Relaxed structures: P-3m1 NiTe2(0001) on P63/mmc Ru(10-10)

7 cells of NiTe2(0001) on 8 of Ru(10-10), with [1-100] along [2-42-3]; the film is strained by +3.5% and −0.8% in the plane and −1.7% along its normal. The learned potential PET-MAD placed the film on the substrate, for up to three pairs of terminations. DFT then relaxed up to 6 Å on each side of the interface, with the rest of the substrate held and the rest of the film rigid, and the same atoms of each slab alone.

The interface (21 Ni, 80 Ru and 42 Te atoms), relaxed in r2SCAN+rVV10:
143
Lattice="5.3983 4.2669 0 -10.7966 8.5338 0 0 0 38.4" pbc="T T F"
Ru -2.698 3.196 6.694
Ru 0.001 3.196 6.694
Ru 2.7 3.196 6.694
Ru -8.096 7.463 6.694
Ru -5.397 7.463 6.694
Ru -2.698 7.463 6.694
Ru 0.001 7.463 6.694
Ru -5.397 11.73 6.694
Ru -4.047 5.33 7.356
Ru -1.348 5.33 7.356
Ru 1.352 5.33 7.356
Ru 4.051 5.33 7.356
Ru -9.445 9.597 7.356
Ru -6.746 9.597 7.356
Ru -4.047 9.597 7.356
Ru -1.348 9.597 7.356
Ru -1.35 3.199 8.88
Ru 1.349 3.199 8.88
Ru 4.048 3.199 8.88
Ru -6.749 7.466 8.88
Ru -4.049 7.466 8.88
Ru -1.35 7.466 8.88
Ru 1.349 7.466 8.88
Ru -4.05 11.732 8.88
Ru 0 1.065 9.649
Ru -5.399 5.332 9.649
Ru -2.699 5.332 9.649
Ru 0 5.332 9.649
Ru 2.699 5.332 9.649
Ru -8.098 9.598 9.649
Ru -5.399 9.598 9.649
Ru -2.699 9.598 9.649
Ru -2.7 3.2 11.234
Ru -0.001 3.2 11.234
Ru 2.698 3.2 11.234
Ru -8.098 7.466 11.234
Ru -5.399 7.466 11.234
Ru -2.7 7.466 11.234
Ru -0.001 7.466 11.234
Ru -5.399 11.733 11.234
Ru 1.347 1.064 12.001
Ru -6.754 5.341 12.004
Ru -4.047 5.335 12.002
Ru -1.352 5.329 11.998
Ru 1.351 5.328 12.004
Ru 4.047 5.331 11.999
Ru -6.74 9.602 12.003
Ru -4.046 9.604 12.001
Ru -1.362 7.47 13.544
Ru -4.033 3.188 13.558
Ru -1.349 3.198 13.577
Ru 1.355 3.199 13.579
Ru -6.745 7.472 13.589
Ru -4.05 7.473 13.578
Ru -6.734 11.73 13.594
Ru -4.049 11.725 13.594
Ru 0.001 1.066 14.331
Ru -5.392 5.334 14.306
Ru -2.704 5.339 14.343
Ru -0.001 5.333 14.333
Ru 2.71 5.326 14.347
Ru -8.098 9.605 14.328
Ru -5.386 9.6 14.355
Ru -2.702 9.607 14.364
Ru -2.677 3.224 15.825
Ru 0.014 3.235 15.842
Ru -5.404 7.451 15.839
Ru -2.698 7.455 15.828
Ru -0.027 7.46 15.766
Ru 2.706 3.212 15.906
Ru -8.1 7.443 15.905
Ru -5.389 11.728 15.866
Ru -9.439 9.577 16.537
Ru -1.316 1.107 16.649
Ru -4.085 5.267 16.628
Ru 1.354 5.409 16.614
Ru -6.758 9.573 16.555
Ru -1.314 9.551 16.586
Ru -1.347 5.363 16.73
Ru -4.063 9.548 16.797
Te -1.238 3.284 18.311
Te -3.516 7.15 18.34
Te 0.355 7.317 18.334
Te 2.553 4.098 18.51
Te -7.649 6.58 18.567
Te -5.943 10.057 18.9
Te 0.98 0.786 19.003
Ni -5.376 5.663 19.629
Ni -1.543 6.291 19.735
Ni 2.28 6.665 19.93
Ni -3.807 9.303 20.019
Ni 0.705 3.005 20.138
Ni 4.6 3.685 20.222
Ni -7.687 8.602 20.231
Te -3.283 4.793 20.9
Te -1.636 8.496 21.038
Te 0.398 5.326 21.113
Te -5.493 7.726 21.22
Te -1.184 1.665 21.395
Te 2.807 2.311 21.497
Te -4.034 11.423 21.533
Te 1.107 0.881 23.939
Te -1.206 3.929 23.939
Te 2.65 4.538 23.939
Te -7.376 6.367 23.939
Te -3.52 6.976 23.939
Te 0.336 7.586 23.939
Te -5.833 10.024 23.939
Ni -2.993 2.508 25.222
Ni 0.863 3.118 25.222
Ni -5.306 5.556 25.222
Ni -1.45 6.165 25.222
Ni -7.62 8.604 25.222
Ni -3.764 9.213 25.222
Ni -6.077 12.261 25.222
Te -0.921 1.696 26.5
Te -3.235 4.744 26.5
Te 0.621 5.353 26.5
Te -5.548 7.792 26.5
Te -1.692 8.401 26.5
Te -7.862 10.839 26.5
Te -4.006 11.449 26.5
Te -1.105 3.94 29.192
Te 2.751 4.55 29.192
Te -7.274 6.379 29.192
Te -3.418 6.988 29.192
Te 0.438 7.598 29.192
Te -9.588 9.426 29.192
Te -5.732 10.036 29.192
Ni -2.875 2.522 30.449
Ni 0.981 3.132 30.449
Ni -5.189 5.57 30.449
Ni -1.333 6.18 30.449
Ni -7.502 8.618 30.449
Ni -3.646 9.227 30.449
Ni -5.96 12.275 30.449
Te -0.788 1.717 31.747
Te -3.102 4.765 31.747
Te 0.754 5.375 31.747
Te -5.416 7.813 31.747
Te -1.56 8.423 31.747
Te -7.729 10.861 31.747
Te -3.873 11.47 31.747

The strained slab of P-3m1 NiTe2(0001) alone (21 Ni and 42 Te atoms), relaxed in r2SCAN+rVV10:
63
Lattice="5.3983 4.2669 0 -10.7966 8.5338 0 0 0 26.88" pbc="T T F"
Te 1.036 0.831 6.933
Te -1.278 3.879 6.933
Te 2.578 4.488 6.933
Te -7.447 6.317 6.933
Te -3.591 6.926 6.933
Te 0.265 7.536 6.933
Te -5.905 9.974 6.933
Ni -3.056 2.461 8.226
Ni 0.8 3.071 8.226
Ni 4.656 3.68 8.226
Ni -5.369 5.509 8.226
Ni -1.513 6.118 8.226
Ni -7.683 8.557 8.226
Ni -3.827 9.166 8.226
Te -0.979 1.653 9.496
Te -3.293 4.701 9.496
Te 0.563 5.31 9.496
Te -5.606 7.749 9.496
Te -1.75 8.358 9.496
Te -7.92 10.797 9.496
Te -4.064 11.406 9.496
Te -1.154 3.918 12.163
Te 2.702 4.527 12.163
Te -7.324 6.356 12.163
Te -3.468 6.966 12.163
Te 0.388 7.575 12.163
Te -9.637 9.404 12.163
Te -5.781 10.014 12.163
Ni -2.941 2.498 13.445
Ni 0.915 3.107 13.445
Ni -5.254 5.545 13.445
Ni -1.398 6.155 13.445
Ni -7.568 8.593 13.445
Ni -3.712 9.203 13.445
Ni -6.026 12.25 13.445
Te -0.869 1.685 14.723
Te -3.183 4.733 14.723
Te 0.673 5.343 14.723
Te -5.496 7.781 14.723
Te -1.64 8.39 14.723
Te -7.81 10.829 14.723
Te -3.954 11.438 14.723
Te -1.053 3.93 17.416
Te 2.803 4.539 17.416
Te -7.222 6.368 17.416
Te -3.366 6.978 17.416
Te 0.49 7.587 17.416
Te -9.536 9.416 17.416
Te -5.68 10.025 17.416
Ni -2.823 2.512 18.673
Ni 1.033 3.121 18.673
Ni -5.137 5.559 18.673
Ni -1.281 6.169 18.673
Ni -7.45 8.607 18.673
Ni -3.594 9.217 18.673
Ni -5.908 12.265 18.673
Te -0.737 1.707 19.97
Te -3.05 4.755 19.97
Te 0.806 5.364 19.97
Te -5.364 7.802 19.97
Te -1.508 8.412 19.97
Te -7.677 10.85 19.97
Te -3.821 11.46 19.97
